Relaxed structures from a DFT study of O2 adsorbed on Rh(111) precovered with 6.0 O per nm²

They can include metastable forms and reference structures, such as a clean host or a free molecule. Learned potentials proposed many of the starting structures, and made any amorphous part.

A slab (O8Rh64), relaxed in rev-vdW-DF2 with the first 32 atoms held:
72
Lattice="10.7803 0 0 -5.3901 9.336 0 0 0 22.5" pbc="T T F"
Rh 0 1.556 6
Rh 2.695 1.556 6
Rh 5.39 1.556 6
Rh 8.085 1.556 6
Rh -1.347 3.89 6
Rh 1.347 3.89 6
Rh 4.043 3.89 6
Rh 6.738 3.89 6
Rh -2.695 6.224 6
Rh 0 6.224 6
Rh 2.695 6.224 6
Rh 5.39 6.224 6
Rh -4.043 8.558 6
Rh -1.348 8.558 6
Rh 1.348 8.558 6
Rh 4.043 8.558 6
Rh 1.347 0.778 8.2
Rh 4.043 0.778 8.2
Rh 6.738 0.778 8.2
Rh 9.433 0.778 8.2
Rh 0 3.112 8.2
Rh 2.695 3.112 8.2
Rh 5.39 3.112 8.2
Rh 8.085 3.112 8.2
Rh -1.347 5.446 8.2
Rh 1.347 5.446 8.2
Rh 4.043 5.446 8.2
Rh 6.738 5.446 8.2
Rh -2.695 7.78 8.2
Rh 0 7.78 8.2
Rh 2.695 7.78 8.2
Rh 5.39 7.78 8.2
Rh 2.698 0.001 10.345
Rh 8.08 0 10.329
Rh 6.738 2.33 10.332
Rh -0.008 4.659 10.34
Rh 2.7 4.662 10.338
Rh 5.391 0.001 10.4
Rh 1.345 2.349 10.361
Rh 4.043 2.331 10.392
Rh 9.419 2.316 10.408
Rh 5.396 4.666 10.351
Rh 8.079 4.667 10.38
Rh -4.039 7.005 10.412
Rh -1.331 6.992 10.387
Rh 1.344 6.991 10.404
Rh 4.024 6.996 10.4
Rh 5.392 9.325 10.377
Rh 0.006 1.611 12.565
Rh 2.702 1.63 12.606
Rh 5.319 1.551 12.598
Rh -1.337 3.857 12.556
Rh 1.338 3.904 12.588
Rh 4.027 3.887 12.566
Rh 6.734 3.877 12.557
Rh 5.386 6.219 12.599
Rh -1.337 8.597 12.608
Rh 1.314 8.563 12.581
Rh 4.019 8.589 12.569
Rh 8.116 1.592 12.723
Rh -2.767 6.212 12.68
Rh 2.673 6.239 12.679
Rh 0.053 6.272 12.692
Rh -4.098 8.567 12.686
O 1.335 0.905 13.847
O 6.602 2.386 13.837
O -1.356 5.36 13.808
O 4.106 5.406 13.845
O 2.67 9.239 13.847
O -2.641 7.84 13.854
O 1.361 5.885 14.32
O 1.347 4.513 14.477

A slab (O8Rh64), relaxed in rev-vdW-DF2 with the first 32 atoms held:
72
Lattice="10.7803 0 0 -5.3901 9.336 0 0 0 22.5" pbc="T T F"
Rh 0 1.556 6
Rh 2.695 1.556 6
Rh 5.39 1.556 6
Rh 8.085 1.556 6
Rh -1.347 3.89 6
Rh 1.347 3.89 6
Rh 4.043 3.89 6
Rh 6.738 3.89 6
Rh -2.695 6.224 6
Rh 0 6.224 6
Rh 2.695 6.224 6
Rh 5.39 6.224 6
Rh -4.043 8.558 6
Rh -1.348 8.558 6
Rh 1.348 8.558 6
Rh 4.043 8.558 6
Rh 1.347 0.778 8.2
Rh 4.043 0.778 8.2
Rh 6.738 0.778 8.2
Rh 9.433 0.778 8.2
Rh 0 3.112 8.2
Rh 2.695 3.112 8.2
Rh 5.39 3.112 8.2
Rh 8.085 3.112 8.2
Rh -1.347 5.446 8.2
Rh 1.347 5.446 8.2
Rh 4.043 5.446 8.2
Rh 6.738 5.446 8.2
Rh -2.695 7.78 8.2
Rh 0 7.78 8.2
Rh 2.695 7.78 8.2
Rh 5.39 7.78 8.2
Rh 1.349 2.337 10.342
Rh -1.348 7.001 10.342
Rh -2.694 9.334 10.341
Rh 2.694 9.332 10.315
Rh 0.005 0.011 10.42
Rh 4.034 2.335 10.38
Rh 6.74 2.326 10.351
Rh 9.432 2.331 10.399
Rh -2.685 4.662 10.429
Rh -0.001 4.676 10.352
Rh 2.689 4.658 10.389
Rh 5.394 4.67 10.351
Rh -4.041 6.998 10.41
Rh 1.351 7 10.392
Rh 4.042 7.009 10.352
Rh -0.002 9.331 10.396
Rh 5.322 1.524 12.567
Rh 8.059 1.51 12.571
Rh 2.67 1.553 12.574
Rh 6.698 3.834 12.601
Rh 1.319 3.884 12.587
Rh 0.03 6.239 12.591
Rh 2.646 6.191 12.571
Rh 5.331 6.241 12.6
Rh 1.287 8.526 12.593
Rh 3.982 8.549 12.579
Rh -1.334 8.575 12.606
Rh -0.065 1.572 12.656
Rh -1.427 3.792 12.675
Rh 3.987 3.846 12.706
Rh -2.772 6.182 12.675
Rh -4.11 8.518 12.683
O 1.354 0.81 13.822
O -1.297 5.438 13.79
O -2.65 7.799 13.841
O 2.626 9.302 13.837
O 5.42 3.024 13.865
O 3.987 5.517 13.858
O -0.413 2.864 14.298
O 0.768 3.57 14.464

A slab (O8Rh64), relaxed in rev-vdW-DF2 with the first 32 atoms held:
72
Lattice="10.7803 0 0 -5.3901 9.336 0 0 0 22.5" pbc="T T F"
Rh 0 1.556 6
Rh 2.695 1.556 6
Rh 5.39 1.556 6
Rh 8.085 1.556 6
Rh -1.347 3.89 6
Rh 1.347 3.89 6
Rh 4.043 3.89 6
Rh 6.738 3.89 6
Rh -2.695 6.224 6
Rh 0 6.224 6
Rh 2.695 6.224 6
Rh 5.39 6.224 6
Rh -4.043 8.558 6
Rh -1.348 8.558 6
Rh 1.348 8.558 6
Rh 4.043 8.558 6
Rh 1.347 0.778 8.2
Rh 4.043 0.778 8.2
Rh 6.738 0.778 8.2
Rh 9.433 0.778 8.2
Rh 0 3.112 8.2
Rh 2.695 3.112 8.2
Rh 5.39 3.112 8.2
Rh 8.085 3.112 8.2
Rh -1.347 5.446 8.2
Rh 1.347 5.446 8.2
Rh 4.043 5.446 8.2
Rh 6.738 5.446 8.2
Rh -2.695 7.78 8.2
Rh 0 7.78 8.2
Rh 2.695 7.78 8.2
Rh 5.39 7.78 8.2
Rh 2.693 0.001 10.342
Rh 8.08 0.001 10.33
Rh 1.348 2.335 10.344
Rh 6.735 2.328 10.331
Rh -0.004 4.676 10.341
Rh -1.352 7.006 10.343
Rh 0.004 0.016 10.42
Rh 4.041 2.333 10.387
Rh 9.421 2.326 10.417
Rh -2.678 4.66 10.423
Rh 2.682 4.661 10.354
Rh 5.395 4.663 10.355
Rh -4.043 7.003 10.412
Rh 1.348 6.997 10.386
Rh 4.042 7.009 10.358
Rh -0.002 9.333 10.402
Rh 5.301 1.534 12.595
Rh 2.718 1.598 12.588
Rh 1.324 3.886 12.576
Rh 3.988 3.884 12.575
Rh 6.708 3.869 12.568
Rh 0.033 6.238 12.588
Rh 2.661 6.181 12.577
Rh 5.338 6.195 12.601
Rh 1.286 8.49 12.591
Rh 3.998 8.549 12.566
Rh -1.35 8.57 12.602
Rh 8.045 1.534 12.69
Rh -0.067 1.573 12.66
Rh -1.37 3.824 12.661
Rh -2.766 6.198 12.683
Rh -4.105 8.516 12.682
O 1.383 0.83 13.8
O 6.572 2.378 13.834
O -1.292 5.455 13.8
O 2.638 9.181 13.84
O 3.994 5.421 13.857
O -2.656 7.808 13.857
O -0.393 2.89 14.295
O 0.797 3.581 14.46

A slab (O8Rh64), relaxed in rev-vdW-DF2 with the first 32 atoms held:
72
Lattice="10.7803 0 0 -5.3901 9.336 0 0 0 22.5" pbc="T T F"
Rh 0 1.556 6
Rh 2.695 1.556 6
Rh 5.39 1.556 6
Rh 8.085 1.556 6
Rh -1.347 3.89 6
Rh 1.347 3.89 6
Rh 4.043 3.89 6
Rh 6.738 3.89 6
Rh -2.695 6.224 6
Rh 0 6.224 6
Rh 2.695 6.224 6
Rh 5.39 6.224 6
Rh -4.043 8.558 6
Rh -1.348 8.558 6
Rh 1.348 8.558 6
Rh 4.043 8.558 6
Rh 1.347 0.778 8.2
Rh 4.043 0.778 8.2
Rh 6.738 0.778 8.2
Rh 9.433 0.778 8.2
Rh 0 3.112 8.2
Rh 2.695 3.112 8.2
Rh 5.39 3.112 8.2
Rh 8.085 3.112 8.2
Rh -1.347 5.446 8.2
Rh 1.347 5.446 8.2
Rh 4.043 5.446 8.2
Rh 6.738 5.446 8.2
Rh -2.695 7.78 8.2
Rh 0 7.78 8.2
Rh 2.695 7.78 8.2
Rh 5.39 7.78 8.2
Rh 1.352 2.34 10.35
Rh 5.385 4.67 10.35
Rh 4.039 7 10.327
Rh 2.693 9.333 10.34
Rh -0.001 0.011 10.389
Rh -1.344 2.332 10.406
Rh 4.048 2.328 10.394
Rh 6.738 2.352 10.374
Rh -2.691 4.663 10.35
Rh 0 4.685 10.384
Rh 2.697 4.668 10.407
Rh -1.36 6.99 10.357
Rh 1.339 6.995 10.395
Rh 6.714 7 10.41
Rh -2.688 9.325 10.363
Rh -0.022 9.327 10.351
Rh -2.72 6.255 12.535
Rh 1.36 8.594 12.536
Rh 2.742 1.538 12.615
Rh 5.375 1.528 12.586
Rh 8.06 1.515 12.596
Rh 3.986 3.816 12.577
Rh -1.375 3.866 12.643
Rh 1.351 3.93 12.608
Rh 2.652 6.215 12.596
Rh 0.025 6.305 12.631
Rh -1.332 8.505 12.623
Rh -4.021 8.566 12.562
Rh 4.044 8.566 12.566
Rh -0.02 1.55 12.704
Rh 6.744 3.904 12.659
Rh 5.376 6.264 12.711
O 5.249 4.573 13.828
O -2.657 4.804 13.849
O 3.909 7.085 13.84
O 1.439 0.716 13.859
O 6.709 0.756 13.856
O 0.058 3.195 13.877
O -0.321 6.823 14.49
O -1.062 7.966 14.491

A slab (O8Rh64), relaxed in rev-vdW-DF2 with the first 32 atoms held:
72
Lattice="10.7803 0 0 -5.3901 9.336 0 0 0 22.5" pbc="T T F"
Rh 0 1.556 6
Rh 2.695 1.556 6
Rh 5.39 1.556 6
Rh 8.085 1.556 6
Rh -1.347 3.89 6
Rh 1.347 3.89 6
Rh 4.043 3.89 6
Rh 6.738 3.89 6
Rh -2.695 6.224 6
Rh 0 6.224 6
Rh 2.695 6.224 6
Rh 5.39 6.224 6
Rh -4.043 8.558 6
Rh -1.348 8.558 6
Rh 1.348 8.558 6
Rh 4.043 8.558 6
Rh 1.347 0.778 8.2
Rh 4.043 0.778 8.2
Rh 6.738 0.778 8.2
Rh 9.433 0.778 8.2
Rh 0 3.112 8.2
Rh 2.695 3.112 8.2
Rh 5.39 3.112 8.2
Rh 8.085 3.112 8.2
Rh -1.347 5.446 8.2
Rh 1.347 5.446 8.2
Rh 4.043 5.446 8.2
Rh 6.738 5.446 8.2
Rh -2.695 7.78 8.2
Rh 0 7.78 8.2
Rh 2.695 7.78 8.2
Rh 5.39 7.78 8.2
Rh 6.73 2.336 10.329
Rh 5.392 4.664 10.331
Rh -1.356 6.997 10.336
Rh 1.349 6.998 10.331
Rh 4.049 7 10.346
Rh 0.006 0.022 10.421
Rh 2.7 0.003 10.374
Rh 8.073 0.003 10.385
Rh 1.353 2.343 10.354
Rh 4.045 2.336 10.398
Rh 9.432 2.33 10.376
Rh 0.001 4.682 10.364
Rh 2.697 4.666 10.399
Rh 8.083 4.654 10.43
Rh 6.731 7.007 10.38
Rh -0.003 9.328 10.411
Rh 5.343 1.547 12.59
Rh 2.708 1.586 12.598
Rh 8.044 1.573 12.558
Rh -1.339 3.912 12.557
Rh 3.967 3.874 12.608
Rh 1.345 3.97 12.586
Rh -2.704 6.193 12.573
Rh -0.015 6.207 12.594
Rh 2.699 6.221 12.581
Rh 5.384 6.206 12.555
Rh 4.028 8.536 12.578
Rh -0.109 1.579 12.684
Rh 6.755 3.916 12.729
Rh -4.125 8.548 12.68
Rh 1.359 8.538 12.673
Rh -1.351 8.567 12.702
O 1.364 0.863 13.825
O 6.697 2.228 13.845
O 5.248 4.718 13.837
O -2.762 7.677 13.846
O -0.008 7.691 13.867
O 2.786 7.723 13.868
O -0.488 3.043 14.244
O 0.733 3.687 14.459
